Relaxed surfaces of GeGa3Co4 (Im-3m)

Miller indices refer to the conventional cell with roughly a = 5.7 Å. A slab's termination, or an adsorbate's site, needn't be the most stable one. Unless it was free, the lattice is the bulk crystal's, which may come from another functional.

A (211) slab (40 Co, 30 Ga and 10 Ge atoms), relaxed in r2SCAN with the first 24 atoms held:
80
Lattice="8.1826 0 0 0 9.9117 0 0 0 25.5642" pbc="T T F"
Ge 0 1.357 11.628
Ga 4.091 1.357 11.628
Co 0 3.835 11.628
Co 4.091 3.835 11.628
Ge 0 6.313 11.628
Ga 4.091 6.313 11.628
Co 0 8.791 11.628
Co 4.091 8.791 11.628
Co 2.046 2.146 12.782
Co 6.137 2.146 12.782
Ga 2.046 4.624 12.782
Ga 6.137 4.624 12.782
Co 2.046 7.102 12.782
Co 6.137 7.102 12.782
Ga 2.046 9.58 12.782
Ga 6.137 9.58 12.782
Co 0 0.458 13.937
Co 4.091 0.458 13.937
Ga 0 2.936 13.937
Ge 4.091 2.936 13.937
Co 0 5.414 13.937
Co 4.091 5.414 13.937
Ga 0 7.891 13.937
Ge 4.091 7.891 13.937
Ge 0 3.118 6.982
Ge 0 8.074 6.982
Co 0 0.648 7.118
Co 0 5.604 7.118
Ga 2.09 1.457 8.061
Ga 6.092 1.457 8.061
Ga 2.09 6.413 8.061
Ga 6.092 6.413 8.061
Co 1.999 3.929 8.236
Co 6.184 3.929 8.236
Co 1.999 8.884 8.236
Co 6.184 8.884 8.236
Ge 4.091 4.682 9.139
Ge 4.091 9.638 9.139
Co 4.091 2.217 9.279
Co 4.091 7.172 9.279
Co 0 2.239 9.409
Ga 0 4.726 9.35
Co 0 7.195 9.409
Ga 0 9.682 9.35
Co 2.068 0.556 10.494
Co 6.115 0.556 10.494
Ga 2.077 3.024 10.471
Ga 6.106 3.024 10.471
Co 2.068 5.512 10.494
Co 6.115 5.512 10.494
Ga 2.077 7.98 10.471
Ga 6.106 7.98 10.471
Ga 2.078 1.259 15.118
Ga 6.104 1.259 15.118
Co 2.097 3.728 15.072
Co 6.086 3.728 15.072
Ga 2.078 6.215 15.118
Ga 6.104 6.215 15.118
Co 2.097 8.684 15.072
Co 6.086 8.684 15.072
Ge 0 4.516 16.127
Ge 0 9.472 16.127
Co 0 2.052 16.168
Co 0 7.007 16.168
Co 4.091 2.081 16.257
Co 4.091 7.037 16.257
Ga 4.091 4.578 16.522
Ga 4.091 9.534 16.522
Co 1.888 0.305 17.338
Co 6.295 0.305 17.338
Co 1.888 5.261 17.338
Co 6.295 5.261 17.338
Ga 2.124 2.783 17.553
Ga 6.059 2.783 17.553
Ga 2.124 7.739 17.553
Ga 6.059 7.739 17.553
Co 0 3.878 18.369
Co 0 8.833 18.369
Ga 0 1.385 18.632
Ga 0 6.341 18.632
